Relaxed point defects in Sr3GaTe4 (R-3m)

Each is one defect in a periodic cell, named by the atoms that it adds and removes. Nearby atoms may have rearranged, and its site needn't be the most stable one. Unless it was free, the lattice is the bulk crystal's, which may come from another functional.

One Te vacancy (Ga6Sr18Te23), relaxed in r2SCAN:
47
Lattice="0 5.3551 -8.0739 0 10.7101 8.0739 13.9129 8.0326 0" pbc="T T T"
Ga 0.002 5.349 -6.863
Te 4.606 8.043 -6.098
Te 11.683 12.087 -6.052
Te 0.002 7.922 -6.042
Sr 2.285 6.664 -4.03
Sr 6.944 6.692 -4.044
Sr 4.631 10.712 -4.045
Sr 13.908 10.748 -4.034
Sr 11.627 14.694 -4.034
Te 4.614 5.467 -2.025
Te 2.401 9.296 -2.046
Te 6.843 9.318 -2.039
Te 11.706 9.347 -2.028
Te 4.641 13.389 -1.997
Te 9.296 13.494 -2.032
Te 7.067 17.347 -2.033
Te 11.507 17.326 -2.045
Ga 4.626 8.032 -1.178
Ga 9.283 16.058 -1.179
Sr 6.948 4.022 -0.011
Sr 2.241 4.07 -0.034
Sr 0.003 7.948 -0.033
Sr 9.276 8.042 -0.012
Sr 2.318 12.035 -0.015
Sr 6.966 12.054 -0.008
Sr 11.663 12.097 -0.032
Sr 4.634 16.073 -0.014
Sr 11.591 20.07 -0.018
Ga 4.648 8.042 1.193
Ga 9.273 16.072 1.192
Te 6.864 6.746 2.03
Te 2.43 6.762 2.036
Te 4.643 10.613 2.022
Te 9.305 10.719 1.972
Te 2.235 14.77 2.029
Te 7.049 14.782 2.024
Te 11.491 14.793 2.04
Te 9.265 18.642 2.024
Te 13.91 18.727 1.975
Sr 2.321 9.386 4.036
Sr 6.969 9.373 4.022
Sr 9.276 13.382 4.028
Sr 11.592 17.423 4.04
Te 2.203 12.021 6.046
Te 0.001 8.162 6.054
Te 9.272 16.063 6.069
Ga 13.91 18.757 6.912

One Te vacancy (Ga6Sr18Te23, charge +2), relaxed in r2SCAN:
47
Lattice="0 5.3551 -8.0739 0 10.7101 8.0739 13.9129 8.0326 0" pbc="T T T"
Ga 13.897 13.459 -6.872
Te 0.031 7.983 -5.982
Te 4.633 8.054 -6.037
Te 11.727 12.126 -6.032
Sr 4.877 10.807 -4.259
Sr 2.35 6.633 -4.078
Sr 0.016 2.714 -4.023
Sr 11.588 14.75 -4.029
Te 6.964 9.306 -2.102
Te 11.737 9.36 -2.059
Te 9.259 13.438 -2.086
Te 4.7 5.393 -2.045
Te 0.062 5.463 -1.958
Te 4.596 13.268 -2.04
Te 7.017 17.26 -2.033
Te 11.452 17.331 -1.98
Ga 9.243 15.977 -1.186
Ga 5.286 7.681 -0.937
Sr 2.313 4.007 0.011
Sr 9.403 8.055 -0.049
Sr 6.978 12.047 -0.018
Sr 11.589 12.044 -0.003
Sr 4.652 16.048 -0.02
Sr 7.007 19.986 -0.043
Sr 11.574 20.09 0.009
Sr 2.251 12.273 0.113
Sr 13.624 15.991 0.186
Ga 4.224 8.308 1.076
Ga 9.219 15.988 1.183
Te 6.717 6.9 1.619
Te 0.02 10.708 1.959
Te 4.55 10.713 2.036
Te 9.27 10.697 1.972
Te 6.99 14.72 2.032
Te 9.279 18.57 1.985
Te 2.34 6.759 2.056
Te 11.414 14.706 2.119
Te 2.238 14.844 2.052
Sr 6.953 9.355 3.96
Sr 7.005 17.348 3.979
Sr 2.28 9.395 4.092
Sr 9.207 13.341 4.08
Sr 11.574 17.409 4.056
Te 2.253 12.025 6.05
Te 9.273 16.057 6.086
Te 13.898 16.217 6.094
Ga 0.028 10.773 6.906

One Te vacancy (Ga6Sr18Te23, charge -2), loosely relaxed in r2SCAN:
47
Lattice="0 5.3551 -8.0739 0 10.7101 8.0739 13.9129 8.0326 0" pbc="T T T"
Ga 0.019 5.364 -6.224
Te 4.674 8.007 -6.152
Te 11.348 11.867 -6.041
Sr 2.296 6.613 -4.179
Sr 4.705 10.667 -4.167
Sr 11.744 14.657 -4.188
Sr 0.002 2.819 -4.093
Sr 6.921 6.692 -4.026
Te 6.865 9.335 -2.055
Te 4.628 13.292 -2.065
Te 9.324 13.473 -2.09
Te 4.608 5.501 -2.032
Te 7.078 17.26 -2.036
Te 11.52 17.283 -2.026
Te 0.039 5.462 -1.945
Te 11.815 9.318 -1.915
Te 0.039 13.546 -1.896
Ga 4.209 8.304 -1.717
Ga 9.312 15.985 -1.165
Sr 2.336 4.052 -0.023
Sr 9.299 8.016 -0.05
Sr 6.971 12.01 -0.048
Sr 11.651 12.037 0.013
Sr 4.629 16.027 -0.04
Sr 11.591 20.074 -0.014
Sr 2.352 12.17 0.107
Sr 13.767 15.952 0.193
Ga 4.533 8.113 0.742
Ga 9.253 16.043 1.215
Te 6.729 6.808 1.791
Te 2.418 6.787 1.988
Te 4.637 10.612 1.966
Te 0.023 10.699 1.968
Te 9.292 10.696 1.97
Te 7.047 14.748 2.022
Te 9.285 18.603 2.018
Te 0.059 3.03 2.094
Te 2.624 14.592 2.101
Te 11.455 14.759 2.127
Sr 6.96 9.306 3.938
Sr 2.327 9.398 4.05
Sr 9.253 13.324 4.051
Sr 11.636 17.457 4.12
Te 9.276 16.031 6.016
Te 2.176 11.987 6.124
Ga 0.058 10.737 7.415
Sr 6.947 14.733 8.003

One Te vacancy (Ga6Sr18Te23, charge -1, atomic moments summing to 0.2 μB), relaxed in r2SCAN:
47
Lattice="0 5.3551 -8.0739 0 10.7101 8.0739 13.9129 8.0326 0" pbc="T T T"
Ga 13.908 13.379 -6.234
Te 4.648 8.036 -6.138
Te 11.349 11.867 -6.06
Sr 2.23 6.649 -4.277
Sr 11.681 14.674 -4.272
Sr 4.609 10.689 -4.069
Te 4.557 5.465 -2.103
Te 2.356 9.227 -2.096
Te 6.813 9.291 -2.054
Te 4.645 13.371 -2.064
Te 9.359 13.496 -2.096
Te 11.561 17.256 -2.102
Te 7.104 17.321 -2.05
Te 11.782 9.387 -1.924
Ga 4.585 8.002 -1.204
Ga 9.335 16.033 -1.203
Sr 2.319 12.036 -0.051
Sr 6.949 12.051 -0.055
Sr 4.614 16.045 -0.051
Sr 11.591 20.069 -0.054
Sr 2.328 4.056 0.013
Sr 0.001 8.025 0.038
Sr 9.293 8.01 -0.049
Sr 11.586 12.089 0.025
Ga 4.618 8.046 1.174
Ga 9.301 16.073 1.174
Te 9.266 10.709 1.936
Te 0.005 3.042 2.004
Te 6.833 6.737 1.981
Te 2.401 6.785 2.04
Te 4.633 10.602 2.006
Te 2.545 14.555 2.007
Te 7.083 14.768 1.971
Te 9.283 18.629 2.002
Te 13.911 18.735 1.97
Te 11.519 14.818 2.052
Sr 13.904 21.489 3.898
Sr 6.973 9.349 3.996
Sr 9.301 13.368 4.004
Sr 6.942 17.384 3.988
Sr 2.287 9.439 4.093
Sr 11.625 17.477 4.097
Te 9.263 16.047 6.004
Te 2.119 12.061 6.144
Te 13.91 16.293 6.182
Ga 13.908 18.81 7.411
Sr 6.965 14.73 8.02

One Te vacancy (Ga6Sr18Te23, charge +1, atomic moments summing to 0.2 μB), loosely relaxed in r2SCAN:
47
Lattice="0 5.3551 -8.0739 0 10.7101 8.0739 13.9129 8.0326 0" pbc="T T T"
Ga 0.008 5.366 -6.895
Te 4.678 8.036 -6.101
Te 0.003 7.934 -6.026
Te 11.708 12.111 -6.041
Sr 2.398 6.721 -4.113
Sr 11.523 14.755 -4.113
Sr 4.638 10.714 -4.028
Sr 6.945 14.711 -4.03
Te 4.592 5.448 -2.031
Te 2.377 9.268 -2.042
Te 6.832 9.304 -2.033
Te 11.712 9.39 -2.032
Te 4.63 13.388 -1.996
Te 9.328 13.478 -2.028
Te 7.086 17.336 -2.028
Te 11.544 17.304 -2.043
Ga 4.617 8.016 -1.184
Ga 9.306 16.048 -1.184
Sr 2.35 4.02 0.05
Sr 0.005 8.032 0.041
Sr 9.255 8.032 -0.022
Sr 2.327 12.042 -0.022
Sr 6.937 12.05 -0.022
Sr 4.661 16.063 -0.023
Sr 11.594 20.073 -0.024
Sr 11.567 12.05 0.054
Ga 4.64 8.033 1.184
Ga 9.288 16.065 1.184
Te 2.408 6.746 2.035
Te 6.852 6.74 2.024
Te 4.637 10.598 2.018
Te 0.002 10.7 1.977
Te 9.243 10.713 1.974
Te 2.218 14.786 2.039
Te 7.073 14.776 2.023
Te 11.52 14.779 2.035
Te 9.283 18.63 2.019
Sr 2.331 9.385 4.047
Sr 0.003 13.34 3.966
Sr 9.284 13.389 4.044
Sr 6.976 17.389 4.046
Sr 11.589 17.418 4.049
Te 2.204 12.064 6.039
Te 0.005 8.184 6.062
Te 9.292 16.064 6.077
Ga 0.001 10.755 6.886
Sr 6.984 14.729 8.051
